Relaxed point defects in CsLaCdTe3 (Cmcm)

Each is one defect in a periodic cell, named by the atoms that it adds and removes. Nearby atoms may have rearranged, and its site needn't be the most stable one. Unless it was free, the lattice is the bulk crystal's, which may come from another functional.

Cs in place of one Cd atom (Cd7Cs9La8Te24, charge -2, atomic moments summing to 0.4 μB), relaxed in r2SCAN+rVV10:
48
Lattice="-6.9918 8.3031 0 -11.653 -8.3031 0 2.3306 8.3031 12.1959" pbc="T T T"
Te -11.705 -2.293 0.001
La -9.338 -0.087 0.035
La -14.003 -0.003 0.004
Te -6.943 -2.203 0.683
Te -9.312 6.16 0.676
Te -4.68 6.167 0.696
Cs -9.525 -3.999 3.021
Cd -6.913 -0.658 3.038
Te -4.607 1.115 3.036
Te -14.373 1.396 3.011
Cd -9.325 7.657 3.048
Cs -11.854 -0.888 3.058
Te -9.061 1.164 3.068
Cs -11.618 4.008 3.061
Cs -2.316 4.131 3.095
Cs -6.938 4.156 3.056
Cd -4.695 7.701 3.07
Te -7.045 9.418 3.053
Te -13.908 6.124 5.412
Te -4.673 6.128 5.41
Te -9.298 6.166 5.422
La -13.945 -0.042 6.03
Te -11.583 -2.323 6.093
La -9.312 -0.07 6.094
La -4.635 0.025 6.094
La -6.94 8.329 6.123
Te -11.621 2.126 6.716
Te -6.959 2.163 6.732
Te -2.312 2.151 6.832
Te -4.632 10.458 6.772
Cs -9.32 4.202 8.945
Cd -11.644 0.612 9.099
Cd -6.987 0.706 9.123
Cs -13.978 4.179 9.103
Te -11.692 7.246 9.113
Te -6.938 7.242 9.135
Te -2.356 7.242 9.145
Te -9.267 -1.066 9.198
Cs -4.641 4.212 9.17
Cd -9.309 8.915 9.201
Cd -4.647 9.005 9.157
Cs -6.98 12.482 9.333
Te -11.656 2.154 11.471
Te -6.999 2.186 11.496
Te -9.325 10.423 11.59
Te -4.66 10.433 11.571
La -9.322 0.049 12.19
La -2.339 8.301 12.167

La in place of one Te atom (Cd8Cs8La9Te23, charge +1), relaxed in r2SCAN+rVV10:
48
Lattice="-6.9918 8.3031 0 -11.653 -8.3031 0 2.3306 8.3031 12.1959" pbc="T T T"
La -4.677 -0.057 0.105
La -9.206 0.125 0.085
Te -9.128 6.324 0.532
Te -15.854 -2.059 0.653
Te -7.023 -2.148 0.708
Cd -11.863 -0.989 2.352
Cs -6.9 4.046 2.912
Cs -11.558 4.094 2.977
Cd -9.236 7.619 3
Cd -7.021 -0.705 3.133
Te -9.358 0.978 3.082
Te -13.974 1.156 3.078
Cd -4.523 7.615 3.117
Te -6.896 9.298 3.084
Te -4.633 0.951 3.182
Cs -9.301 -4.226 3.335
Cs -2.365 3.847 3.583
Te -11.693 -2.047 5.202
Te -9.198 6.033 5.315
Te -13.939 6.033 5.484
Te -4.629 6.096 5.481
La -9.309 -0.093 6.105
La -13.954 -0.006 6.075
La -6.953 8.215 6.143
La -11.558 8.04 6.21
Te -11.661 2.146 6.692
Te -4.697 10.402 6.779
Te -6.814 1.836 6.852
Te -9.334 10.292 6.862
Cs -9.089 4.094 8.387
Cs -14.093 4.267 8.987
Cs -6.999 12.552 9.045
Cd -11.68 0.714 9.081
Cs -4.655 4.2 9.091
Te -9.41 -1.003 9.186
Te -2.315 7.274 9.198
Cd -4.641 8.975 9.184
Te -6.927 7.179 9.296
Cd -9.201 8.905 9.273
Cd -6.938 0.705 9.534
Te -11.318 6.969 9.523
Te -0.147 10.574 11.53
Te -9.268 10.538 11.56
Te -4.622 10.496 11.556
La -10.376 5.09 11.944
Te -7.756 3.293 11.968
La -9.176 0.314 12.09
La -12.011 9.048 12.154

La in place of one Te atom (Cd8Cs8La9Te23, charge +3), relaxed in r2SCAN+rVV10:
48
Lattice="-6.9918 8.3031 0 -11.653 -8.3031 0 2.3306 8.3031 12.1959" pbc="T T T"
La -11.657 -8.124 0.145
La -14.165 0.557 0.147
La -4.731 0.079 0.162
La -9.205 0.356 0.154
Te -16.205 -1.87 0.638
Te -9.303 6.361 0.61
Te -7.098 -2.031 0.702
Cd -11.672 -1.153 2.41
Cs -7.006 4.105 2.88
Cs -11.649 4.109 2.982
Cd -9.317 7.756 3.035
Cd -7.055 -0.674 3.173
Te -13.859 0.94 3.186
Te -9.414 0.995 3.17
Te -4.714 1.064 3.211
Cd -4.64 7.665 3.163
Te -6.973 9.438 3.214
Cs -2.479 4.009 3.299
Cs -9.132 -4.352 3.374
Te -11.642 -2.228 5.212
Te -9.293 6.09 5.271
Te -4.752 6.026 5.464
Te -13.936 6.061 5.521
La -9.367 -0.175 6.122
La -11.584 8.125 6.211
La -2.337 8.063 6.165
La -7.022 8.169 6.203
Te -11.757 1.992 6.65
Te -6.866 1.955 6.759
Te -4.695 10.229 6.855
Te -9.32 10.316 6.856
Cs -9.344 4.068 8.157
Cs -14.064 4.242 8.976
Cs -4.55 4.284 9.012
Cs -6.955 12.541 8.98
Cd -7.057 0.674 9.198
Cd -11.604 0.844 9.175
Te -9.356 -0.974 9.328
Te -2.209 7.302 9.34
Cd -4.628 8.845 9.267
Cd -9.317 8.986 9.293
Te -7.196 7.02 9.536
Te -11.516 7.113 9.556
Te -7.174 2.625 11.45
Te -11.451 2.634 11.499
La -9.378 5.119 11.538
Te -4.599 10.593 11.488
Te -9.298 10.624 11.578

La in place of one Te atom (Cd8Cs8La9Te23, charge +5), loosely relaxed in r2SCAN+rVV10:
48
Lattice="-6.9918 8.3031 0 -11.653 -8.3031 0 2.3306 8.3031 12.1959" pbc="T T T"
La -11.709 -8.058 0.062
La -4.624 0.332 0.062
La -9.002 0.045 0.218
La -14.282 0.234 0.205
Te -16.362 -1.914 0.646
Te -9.347 6.471 0.58
Te -6.825 -2.009 0.714
Te -11.736 -1.596 1.089
Cs -7.05 4.269 2.873
Cd -9.318 8.017 2.914
Te -4.696 1.32 3.116
Cs -11.571 4.195 3.058
Cd -4.727 7.75 3.131
Te -6.943 9.633 3.088
Cd -6.881 -0.592 3.169
Te -9.217 1.179 3.176
Te -14.097 1.252 3.189
Cs -2.369 4.248 3.177
Cs -9.275 -4.013 3.256
Cd -11.676 -0.215 3.597
Te -9.275 6.372 5.137
Te -4.784 6.131 5.415
Te -13.853 6.152 5.497
Te -11.665 -2.168 5.571
La -4.612 0.039 6.047
La -6.963 8.373 6.045
La -9.256 -0.099 6.184
La -2.452 8.193 6.217
Te -11.773 1.994 6.527
Te -6.883 2.102 6.707
Te -4.711 10.429 6.83
Te -2.283 2.18 6.918
Cs -9.48 4.22 7.722
Cd -9.305 8.583 8.841
Cs -14.068 4.282 8.939
Cs -4.569 4.343 8.906
Cd -11.607 0.8 9.042
Cd -7.059 0.788 9.126
Cs -6.955 12.667 9.105
Cd -4.613 9.034 9.224
Te -9.305 -0.939 9.286
Te -2.279 7.373 9.319
Te -7.087 7.048 9.441
Te -11.611 7.185 9.447
La -9.266 4.843 10.995
Te -11.516 2.597 11.327
Te -7.016 2.544 11.424
Te -4.757 10.634 11.526

La in place of one Te atom (Cd8Cs8La9Te23, charge -1, atomic moments summing to 0.9 μB), loosely relaxed in r2SCAN+rVV10:
48
Lattice="-6.9918 8.3031 0 -11.653 -8.3031 0 2.3306 8.3031 12.1959" pbc="T T T"
La -14.037 -0.243 0.07
La -4.631 -0.151 0.074
Te -6.994 -2.288 0.747
Te -9.427 5.983 0.748
Te -11.631 -2.452 0.776
Te -4.58 5.911 0.763
La -11.635 -5.854 1.647
Cd -8.777 8.236 2.873
Cd -5.216 8.199 2.877
Te -13.908 0.998 3.002
Te -9.35 0.99 2.951
Te -4.709 1.102 3.004
Cd -11.653 -0.761 3.087
Cd -6.965 -0.646 3.061
Cs -11.593 4.086 3.201
Cs -7.047 4.104 3.167
Cs -9.075 -4.219 3.474
Cs -2.566 4.178 3.492
Te -9.255 6.434 5.282
Te -4.79 6.424 5.338
Te -11.642 -2.136 5.533
Te -13.914 6.247 5.512
La -7.008 8.63 5.806
La -9.323 0.056 6.032
La -4.596 0.09 6.046
La -14.032 0.032 6.055
Te -11.658 2.163 6.813
Te -7.007 2.186 6.824
Te -2.383 2.307 6.886
Te -4.604 10.578 6.865
Te -9.307 -1.225 8.984
Te -6.997 7.272 8.958
Cd -11.586 0.541 9.113
Cd -7.047 0.568 9.127
Cs -9.319 4.244 9.074
Te -11.667 7.209 9.109
Te -2.327 7.213 9.134
Cd -4.656 8.95 9.149
Cd -9.343 8.947 9.153
Cs -4.691 4.21 9.278
Cs -13.936 4.12 9.357
Cs -7.033 12.442 9.378
Te 0.079 10.311 11.547
Te -7.003 2.013 11.584
Te -9.353 10.232 11.642
Te -4.675 10.289 11.614
La -6.977 8.108 12.104
La -4.656 16.096 12.135

La in place of one Te atom (Cd8Cs8La9Te23, charge -3, atomic moments summing to 0.8 μB), loosely relaxed in r2SCAN+rVV10:
48
Lattice="-6.9918 8.3031 0 -11.653 -8.3031 0 2.3306 8.3031 12.1959" pbc="T T T"
La -14.055 -0.222 0.055
Te -6.929 -2.264 0.674
Te -4.721 6.054 0.669
Te -11.603 -2.406 0.767
Te -9.411 5.999 0.788
La -11.542 -5.827 1.786
Cd -5.29 8.129 2.847
Te -4.7 1.096 2.944
Cd -8.759 8.262 2.869
Cd -6.902 -0.669 3.009
Te -13.924 0.964 3.004
Te -9.295 0.984 2.966
Cd -11.622 -0.718 3.074
Cs -7.032 4.136 3.117
Cs -11.561 4.066 3.199
Cs -2.64 4.267 3.44
Cs -8.965 -4.179 3.487
Te -9.253 6.433 5.299
Te -4.836 6.411 5.345
Te -11.641 -2.199 5.464
Te -13.843 6.238 5.471
La -6.999 8.712 5.685
La -4.577 0.129 5.978
La -9.334 -0.028 6.083
La -2.382 8.27 6.089
Te -7.034 2.172 6.805
Te -2.386 2.352 6.874
Te -4.582 10.586 6.851
Te -11.654 1.956 7.026
Te -9.104 -1.406 8.91
Te -7.07 7.269 8.941
Te -2.549 7.034 9.02
Cd -7.032 0.528 9.107
Te -11.635 7.217 9.082
Cd -4.712 8.9 9.093
Cd -9.355 8.982 9.134
Cs -9.384 4.16 9.174
Cs -4.789 4.152 9.25
Cs -13.823 4.014 9.425
Cs -7.023 12.496 9.378
Cd -11.635 0.32 9.504
Te -7.014 2.045 11.547
Te -4.661 10.285 11.547
Te -9.342 10.245 11.642
La -4.857 16.317 11.95
La -6.94 8.107 12.094
La -2.126 8.233 12.054
Te 0.004 10.73 12.126

La in place of one Te atom (Cd8Cs8La9Te23, charge +2, atomic moments summing to 0.5 μB), loosely relaxed in r2SCAN+rVV10:
48
Lattice="-6.9918 8.3031 0 -11.653 -8.3031 0 2.3306 8.3031 12.1959" pbc="T T T"
La -4.674 0.001 0.091
La -18.597 0.059 0.07
La -9.19 0.194 0.077
La -14.091 0.672 0.122
Te -9.257 6.232 0.623
Te -7.022 -2.107 0.675
Te -16.033 -2.036 0.702
Cd -11.767 -1.075 2.443
Cs -6.975 4.034 3
Cs -11.592 4.109 3.02
Cd -9.271 7.641 3.046
Cd -7.027 -0.683 3.107
Te -9.394 0.97 3.088
Te -4.651 1.009 3.143
Te -6.913 9.333 3.126
Cs -9.261 -4.229 3.159
Te -13.891 1.11 3.197
Cd -4.518 7.688 3.194
Cs -2.37 3.874 3.582
Te -11.631 -2.133 5.272
Te -9.262 6.076 5.371
Te -13.955 6.062 5.46
Te -4.654 6.08 5.488
La -9.318 -0.094 6.08
La -2.273 8.211 6.149
La -11.612 8.144 6.153
La -6.971 8.203 6.194
Te -6.886 2.029 6.728
Te -11.642 2.104 6.722
Te -4.668 10.338 6.767
Te -9.325 10.314 6.852
Cs -9.21 4.159 8.523
Cs -14.062 4.198 8.913
Cs -6.937 12.555 8.973
Cd -11.611 0.728 9.137
Cs -4.574 4.254 9.062
Te -9.298 -1.015 9.244
Cd -7.037 0.76 9.204
Cd -4.632 8.937 9.191
Te -6.995 7.164 9.336
Te -2.251 7.271 9.251
Cd -9.227 8.968 9.285
Te -11.601 7.24 9.425
Te -7.234 2.485 11.467
Te -4.588 10.534 11.52
Te -9.18 10.625 11.547
Te -11.636 2.288 11.576
La -10.77 5.417 11.963

La in place of one Te atom (Cd8Cs8La9Te23, charge +4, atomic moments summing to 0.3 μB), loosely relaxed in r2SCAN+rVV10:
48
Lattice="-6.9918 8.3031 0 -11.653 -8.3031 0 2.3306 8.3031 12.1959" pbc="T T T"
La -11.662 -8.062 0.056
La -9.158 0.116 0.138
La -14.132 0.245 0.115
La -4.68 0.327 0.064
Te -9.354 6.492 0.514
Te -16.296 -1.884 0.616
Te -6.929 -1.956 0.67
Te -11.732 -1.735 1.15
Cs -7 4.278 2.788
Cd -9.324 8.004 2.868
Cs -11.621 4.227 2.954
Cd -6.912 -0.578 3.138
Te -9.232 1.22 3.149
Te -14.08 1.254 3.142
Te -4.696 1.288 3.141
Cd -4.711 7.741 3.109
Te -6.95 9.594 3.112
Cs -9.287 -4.039 3.269
Cs -2.374 4.208 3.252
Cd -11.666 -0.192 3.573
Te -9.272 6.307 5.046
Te -4.776 6.138 5.416
Te -13.871 6.152 5.465
Te -11.663 -2.126 5.574
La -11.537 8.268 6.132
La -7.03 8.319 6.124
La -9.238 -0.072 6.165
La -2.469 8.234 6.194
Te -11.77 2.027 6.523
Te -6.814 2.051 6.726
Te -4.767 10.412 6.827
Te -9.292 10.392 7.044
Cs -9.389 4.216 7.685
Cs -14.085 4.271 8.93
Cd -11.6 0.827 9.037
Cs -4.547 4.36 8.955
Cd -6.973 0.677 9.129
Cs -6.992 12.674 9.084
Cd -4.708 8.968 9.21
Te -9.314 -0.939 9.263
Te -2.289 7.414 9.295
Te -7.145 7.049 9.38
Te -11.542 7.123 9.392
Cd -9.311 9.009 9.488
La -9.234 4.828 10.969
Te -11.497 2.59 11.336
Te -6.99 2.507 11.394
Te -4.787 10.63 11.485

La in place of one Te atom (Cd8Cs8La9Te23, charge -2, atomic moments summing to 0.5 μB), loosely relaxed in r2SCAN+rVV10:
48
Lattice="-6.9918 8.3031 0 -11.653 -8.3031 0 2.3306 8.3031 12.1959" pbc="T T T"
La -14.059 -0.219 0.052
Te -11.61 -2.399 0.738
Te -6.927 -2.26 0.677
Te -4.749 6.096 0.73
Te -9.391 6.081 0.884
La -11.539 -5.725 1.717
Te -4.702 1.109 2.944
Cd -5.298 8.252 2.896
Cd -8.749 8.355 2.943
Cd -6.895 -0.666 3.013
Te -13.913 0.962 3.003
Te -9.299 0.975 2.966
Cd -11.622 -0.729 3.065
Cs -7.046 4.112 3.135
Cs -11.565 4.046 3.211
Cs -2.665 4.273 3.395
Cs -8.89 -4.163 3.468
Te -9.285 6.403 5.315
Te -4.824 6.377 5.305
Te -11.629 -2.25 5.43
Te -13.832 6.238 5.475
La -7.01 8.539 5.867
La -4.586 0.137 5.974
La -9.321 -0.038 6.073
La -2.378 8.249 6.078
Te -7.037 2.176 6.785
Te -2.343 2.333 6.843
Te -4.616 10.548 6.814
Te -11.66 1.936 6.997
Te -9.117 -1.402 8.913
Te -2.545 7.034 9.022
Te -7.054 7.24 8.972
Cd -7.032 0.526 9.072
Cs -9.398 4.16 9.122
Te -11.631 7.237 9.081
Cd -4.704 8.905 9.098
Cd -9.335 8.983 9.13
Cs -4.784 4.13 9.262
Cs -13.821 4.028 9.409
Cs -7.023 12.5 9.381
Cd -11.641 0.338 9.481
Te -7.066 2.033 11.521
Te -4.661 10.3 11.541
Te -9.345 10.248 11.632
La -4.864 16.284 11.929
La -6.934 8.122 12.119
La -2.151 8.232 12.053
Te 0.023 10.692 12.111

La in place of one Cs atom (Cd8Cs7La9Te24, charge +2), relaxed in r2SCAN+rVV10:
48
Lattice="-6.9918 8.3031 0 -11.653 -8.3031 0 2.3306 8.3031 12.1959" pbc="T T T"
La -13.97 -0.041 0.023
Te -11.629 -2.191 0.666
Te -4.644 6.09 0.666
Te -6.926 -2.174 0.791
Te -9.444 6.051 0.77
Cs -9.328 -4.254 3.046
Cd -11.689 -0.713 3.047
Cd -7.326 -0.471 3.043
Te -4.651 0.749 3.044
Te -13.925 1.113 3.043
Te -9.522 1.236 3.045
Cs -6.906 3.979 3.044
La -11.687 5.492 3.044
Cd -4.538 7.585 3.046
Cd -9.036 7.695 3.045
Te -6.857 9.369 3.047
Cs -2.319 3.99 3.051
Te -13.914 6.132 5.301
Te -9.439 6.052 5.315
Te -11.618 -2.191 5.429
Te -4.635 6.088 5.424
La -13.965 -0.04 6.067
La -9.403 0.025 6.107
La -6.923 8.234 6.118
La -4.666 0.096 6.225
Te -2.275 2.09 6.724
Te -4.666 10.395 6.735
Te -11.671 2.149 6.769
Te -7.036 2.134 6.758
Te -9.322 -1.111 9.13
Cd -11.644 0.649 9.139
Cs -4.652 4.162 9.121
Te -11.652 7.188 9.146
Te -2.327 7.193 9.138
Cd -9.311 8.94 9.145
Cd -4.669 8.932 9.127
Cs -6.996 12.477 9.07
Cd -6.995 0.636 9.156
Cs -13.982 4.165 9.162
Cs -9.328 4.168 9.216
Te -6.99 7.175 9.161
Te -9.332 10.444 11.512
Te -4.706 10.433 11.522
Te -6.986 2.09 11.551
Te 0.06 10.392 11.568
La -2.335 8.398 12.06
La -16.247 8.237 12.173
La -7.072 8.322 12.182

La in place of one Cs atom (Cd8Cs7La9Te24, charge +1, atomic moments summing to 0.5 μB), relaxed in r2SCAN+rVV10:
48
Lattice="-6.9918 8.3031 0 -11.653 -8.3031 0 2.3306 8.3031 12.1959" pbc="T T T"
Te -11.646 -2.178 0.678
Te -4.643 6.116 0.685
Te -6.955 -2.185 0.817
Te -9.403 6.038 0.778
Cs -9.357 -4.237 3.044
Cd -11.697 -0.671 3.043
Te -4.642 0.799 3.03
Te -13.917 1.165 3.033
Te -9.52 1.265 3.04
Cd -4.535 7.646 3.044
Te -6.875 9.4 3.04
Cd -7.327 -0.454 3.058
Cs -6.859 3.974 3.054
Cs -2.349 4.004 3.069
Cd -9.026 7.691 3.051
La -11.685 5.533 3.201
Te -9.283 6.011 5.33
Te -14.059 6.096 5.313
Te -11.641 -2.161 5.418
Te -4.619 6.129 5.409
La -13.971 -0.011 6.063
La -9.368 0.034 6.107
La -11.655 8.202 6.096
La -6.956 8.258 6.123
Te -6.985 2.097 6.735
Te -2.324 2.07 6.712
Te -11.672 2.161 6.784
Te -4.666 10.416 6.768
Te -9.326 -1.106 9.129
Cd -11.656 0.642 9.146
Cd -6.967 0.619 9.127
Cs -4.662 4.148 9.081
Te -2.32 7.178 9.126
Cd -9.333 8.926 9.122
Cd -4.651 8.915 9.142
Cs -6.992 12.456 9.092
Cs -13.993 4.173 9.173
Cs -9.307 4.156 9.168
Te -11.648 7.162 9.154
Te -6.987 7.178 9.161
Te -7.003 2.098 11.522
Te -9.327 10.437 11.494
Te -4.673 10.419 11.529
Te 0.029 10.397 11.563
La -2.333 8.324 12.112
La -16.277 8.239 12.166
La -11.646 8.279 12.194
La -7.05 8.313 12.183

La in place of one Cd atom (Cd7Cs8La9Te24, charge +1), relaxed in r2SCAN+rVV10:
48
Lattice="-6.9918 8.3031 0 -11.653 -8.3031 0 2.3306 8.3031 12.1959" pbc="T T T"
La -4.619 0.008 0.002
La -0.041 0.029 0.012
Te -11.661 -2.17 0.573
Te -6.929 -2.196 0.643
Te -4.719 6.143 0.629
Te -9.32 6.148 0.66
Cd -6.841 -0.769 3.049
La -11.658 -0.409 3.047
Te -14.282 1.136 3.05
Te -9.016 1.113 3.048
Te -4.626 1.081 3.042
Cs -11.609 4.083 3.05
Cs -6.946 4.145 3.045
Cs -2.381 4.086 3.037
Cd -9.321 7.628 3.049
Te -7.037 9.405 3.049
Cs -9.359 -4.156 3.056
Cd -4.807 7.555 3.051
Te -9.322 6.146 5.436
Te -11.665 -2.177 5.518
Te -13.915 6.118 5.461
Te -4.711 6.124 5.46
La -4.623 0.023 6.09
La -7.034 8.316 6.088
La -9.193 -0.016 6.197
La -2.46 8.292 6.189
Te -11.653 2.058 6.618
Te -6.964 2.178 6.773
Te -2.335 2.171 6.841
Te -4.708 10.475 6.761
Cd -11.645 0.656 9.079
Cd -6.992 0.693 9.148
Cs -13.965 4.191 9.072
Cs -9.34 4.218 9.098
Te -11.662 7.227 9.129
Te -6.976 7.217 9.129
Cd -4.66 8.993 9.143
Te -9.305 -1.086 9.175
Cs -4.638 4.197 9.214
Te -2.338 7.223 9.159
Cd -9.314 8.962 9.21
Cs -6.999 12.512 9.197
Te -11.654 2.169 11.449
Te -7.026 2.184 11.525
Te -4.616 10.47 11.525
Te -9.305 10.363 11.672
La -11.778 8.307 12.101
La -6.856 8.284 12.101

Cd in place of one Te atom (Cd9Cs8La8Te23, charge +2), relaxed in r2SCAN+rVV10:
48
Lattice="-6.9918 8.3031 0 -11.653 -8.3031 0 2.3306 8.3031 12.1959" pbc="T T T"
La -4.605 -0.034 0.029
La -7.043 8.272 0.038
Cd -11.659 -2.217 0.452
Te -16.184 -2.076 0.626
Te -7.12 -2.113 0.637
Te -9.318 6.111 0.669
Cs -6.964 4.071 3.038
Cs -9.256 -4.273 3.138
Cd -6.967 -0.745 3.079
Cd -11.636 -0.546 3.139
Te -13.979 1.004 3.061
Te -9.307 1.022 3.053
Te -4.67 1.013 3.07
Cs -2.403 4.019 3.086
Cs -11.665 4.076 3.056
Cd -9.317 7.606 3.062
Cd -4.7 7.572 3.08
Te -6.99 9.352 3.079
Te -11.655 -2.264 5.306
Te -9.328 6.107 5.43
Te -13.954 6.09 5.464
Te -4.698 6.077 5.451
La -9.299 -0.102 6.14
La -7.018 8.242 6.136
La -2.359 8.183 6.146
La -11.636 8.263 6.137
Te -11.668 2.02 6.682
Te -7.006 2.097 6.719
Te -4.654 10.368 6.747
Te -2.329 2.121 6.791
Cs -9.416 4.179 8.848
Cs -13.907 4.203 9.018
Cd -11.637 0.651 9.137
Cd -7.064 0.697 9.131
Cs -4.668 4.195 9.103
Cd -4.61 8.917 9.137
Cs -6.975 12.471 9.103
Te -9.318 -1.111 9.191
Te -2.296 7.171 9.192
Cd -9.313 8.993 9.191
Te -7.022 7.213 9.288
Te -11.657 7.282 9.279
Te -11.628 2.167 11.517
Te -7.194 2.348 11.475
Te -4.488 10.564 11.456
Te -9.315 10.458 11.604
La -11.913 8.673 12.147
La -6.752 8.615 12.151

Cd in place of one Te atom (Cd9Cs8La8Te23, charge +4), loosely relaxed in r2SCAN+rVV10:
48
Lattice="-6.9918 8.3031 0 -11.653 -8.3031 0 2.3306 8.3031 12.1959" pbc="T T T"
La -9.293 -0.018 0.017
Te -16.265 -1.974 0.541
Te -11.756 -2.095 0.574
Te -6.893 -2.146 0.647
Te -8.918 6.292 1.026
Cd -6.601 6.63 2.566
Cd -15.385 -0.789 2.887
Cs -2.276 3.933 2.897
Cs -9.348 -4.154 3.034
Cd -11.708 -0.801 3.03
Te -9.429 0.904 3.046
Cd -7.039 -0.745 3.064
Te -4.775 1.128 3.073
Te -13.755 1.319 3.066
Cs -11.554 4.145 3.13
Cd -9.844 7.509 3.319
Cs -7.32 3.597 3.546
Te -5.087 6.313 4.952
Te -11.843 -2.193 5.437
Te -13.976 6.132 5.47
Te -9.333 6.239 5.65
La -9.381 -0.099 6.066
La -13.943 0.143 6.128
La -4.781 0.066 6.21
La -7.12 8.494 6.311
Te -11.634 2.173 6.715
Te -2.428 2.262 6.724
Te -4.701 10.487 6.719
Te -7.117 2.149 6.843
Cs -13.977 4.254 9.046
Cd -11.696 0.725 9.099
Cs -9.377 4.287 9.149
Te -7.006 7.297 9.141
Te -2.35 7.283 9.144
Cs -6.985 12.572 9.062
Te -9.337 -1.049 9.156
Cd -6.955 0.719 9.208
Cs -4.669 4.284 9.183
Te -11.639 7.32 9.229
Cd -9.344 9.11 9.167
Cd -4.658 9.066 9.174
Te -11.685 2.219 11.509
Te -9.153 10.607 11.53
Te -6.981 2.314 11.562
Te -4.654 10.513 11.58
La -9.275 0.277 11.887
La -11.492 8.604 12.138
La -2.399 8.418 12.175

Cd in place of one Te atom (Cd9Cs8La8Te23, charge -4), relaxed in r2SCAN+rVV10:
48
Lattice="-6.9918 8.3031 0 -11.653 -8.3031 0 2.3306 8.3031 12.1959" pbc="T T T"
Cd -11.66 -2.405 0.041
La -4.639 0.035 0.025
Te -6.954 -2.109 0.721
Te -9.32 6.159 0.695
Te -4.707 6.184 0.688
Cd -11.687 -0.765 2.473
Cs -9.414 -4.109 2.83
Cs -2.311 4.178 2.841
Cs -6.96 4.144 2.992
Cd -4.656 7.701 3.042
Cd -6.987 -0.585 3.058
Te -4.615 1.118 3.125
Te -14.107 1.209 3.066
Te -9.228 1.188 3.066
Cs -11.667 4.116 3.072
Cd -9.325 7.656 3.061
Te -7.025 9.398 3.118
Te -11.683 -2.031 5.185
Te -14.016 6.139 5.403
Te -9.312 6.102 5.416
Te -4.618 6.13 5.392
La -13.977 0.035 6
La -9.351 0.024 5.988
La -11.665 8.239 6.216
La -6.99 8.229 6.228
Te -6.991 2.161 6.732
Te -4.698 10.491 6.75
Te -11.681 2.193 6.774
Te -9.313 10.113 7.268
Cs -9.3 4.238 9
Te -9.392 -1.088 9.108
Cd -11.655 0.675 9.147
Cd -7.078 0.665 9.121
Te -6.626 7.033 9.12
Te -11.957 7.087 9.139
Te -2.285 7.236 9.127
Cd -4.584 8.985 9.128
Cs -14.074 4.139 9.19
Cs -4.511 4.048 9.344
Cs -7.055 12.446 9.299
Cd -9.28 8.293 9.821
Te -11.635 2.215 11.486
Te -7.024 2.164 11.494
Te -4.642 10.453 11.531
Te -9.286 10.723 11.855
La -9.324 0.042 12.193
La -7.082 8.343 12.178
La -11.532 8.362 12.159

Cd in place of one Te atom (Cd9Cs8La8Te23, charge +1, atomic moments summing to 0.4 μB), loosely relaxed in r2SCAN+rVV10:
48
Lattice="-6.9918 8.3031 0 -11.653 -8.3031 0 2.3306 8.3031 12.1959" pbc="T T T"
La -4.629 -0.026 0.035
La -14.134 0.24 0.01
La -9.183 0.206 0.035
La -7.022 8.276 0.034
Cd -11.703 -2.336 0.152
Te -16.217 -2.109 0.664
Te -7.085 -2.125 0.676
Te -9.323 6.123 0.682
Cd -11.614 -0.737 2.768
Cd -7.009 -0.69 3.098
Te -13.964 1.033 3.083
Te -4.667 1.023 3.084
Te -9.309 1.086 3.087
Cs -2.384 4.027 3.145
Cs -11.665 4.077 3.08
Cs -6.967 4.082 3.059
Cd -9.324 7.603 3.079
Cd -4.653 7.617 3.094
Te -6.995 9.34 3.089
Cs -9.263 -4.281 3.181
Te -11.644 -2.158 5.25
Te -13.967 6.121 5.479
Te -9.326 6.116 5.46
Te -4.681 6.106 5.466
La -9.338 -0.056 6.102
La -2.322 8.223 6.106
La -11.651 8.266 6.139
La -7.001 8.251 6.145
Te -11.68 2.078 6.742
Te -6.999 2.108 6.728
Te -2.332 2.113 6.782
Te -4.659 10.386 6.761
Cs -9.371 4.182 8.867
Cd -7.033 0.705 9.147
Cs -13.952 4.209 9.083
Cs -4.668 4.205 9.093
Cs -6.975 12.498 9.078
Te -9.319 -1.082 9.18
Cd -11.643 0.664 9.168
Te -2.308 7.201 9.185
Cd -4.632 8.938 9.16
Cd -9.319 8.976 9.185
Te -7.003 7.226 9.267
Te -11.669 7.272 9.251
Te -7.097 2.273 11.522
Te -4.57 10.517 11.509
Te -9.314 10.465 11.577
Te 0.02 10.466 11.554

Cd in place of one Te atom (Cd9Cs8La8Te23, charge +3, atomic moments summing to 0.5 μB), loosely relaxed in r2SCAN+rVV10:
48
Lattice="-6.9918 8.3031 0 -11.653 -8.3031 0 2.3306 8.3031 12.1959" pbc="T T T"
La -9.313 -0.011 0.021
Te -6.954 -2.164 0.648
Te -11.742 -2.123 0.615
Te -9.127 6.259 0.824
Te -4.811 6.286 0.763
Cd -6.795 7.25 2.925
Cs -9.342 -4.193 3.044
Cd -15.513 -0.791 3.029
Cd -11.638 -0.736 3.033
Cd -7.036 -0.721 3.045
Te -9.361 1.023 3.035
Cs -2.248 3.948 2.979
Te -4.727 1.101 3.058
Te -13.782 1.261 3.055
Cs -11.564 4.169 3.083
Cs -7.106 3.808 3.175
Cd -9.66 7.592 3.2
Te -4.843 6.236 5.242
Te -11.746 -2.155 5.434
Te -13.985 6.15 5.449
Te -9.294 6.193 5.532
La -9.349 -0.009 6.052
La -13.949 0.094 6.138
La -4.747 0.044 6.156
La -7.063 8.418 6.28
Te -11.647 2.191 6.723
Te -2.38 2.205 6.733
Te -4.696 10.473 6.731
Te -7.052 2.191 6.752
Te -9.342 -1.037 9.126
Cd -11.698 0.73 9.101
Cd -6.991 0.746 9.137
Cs -14.005 4.244 9.063
Cs -9.371 4.259 9.126
Te -2.334 7.248 9.14
Cs -6.987 12.535 9.13
Cs -4.661 4.242 9.169
Te -11.683 7.288 9.187
Te -7.003 7.257 9.151
Cd -9.351 9.037 9.162
Cd -4.649 9.016 9.166
Te -11.71 2.223 11.512
Te -7.005 2.249 11.543
Te -9.256 10.524 11.533
Te -4.658 10.475 11.557
La -9.348 0.202 11.937
La -2.368 8.333 12.177
La -11.588 8.466 12.154
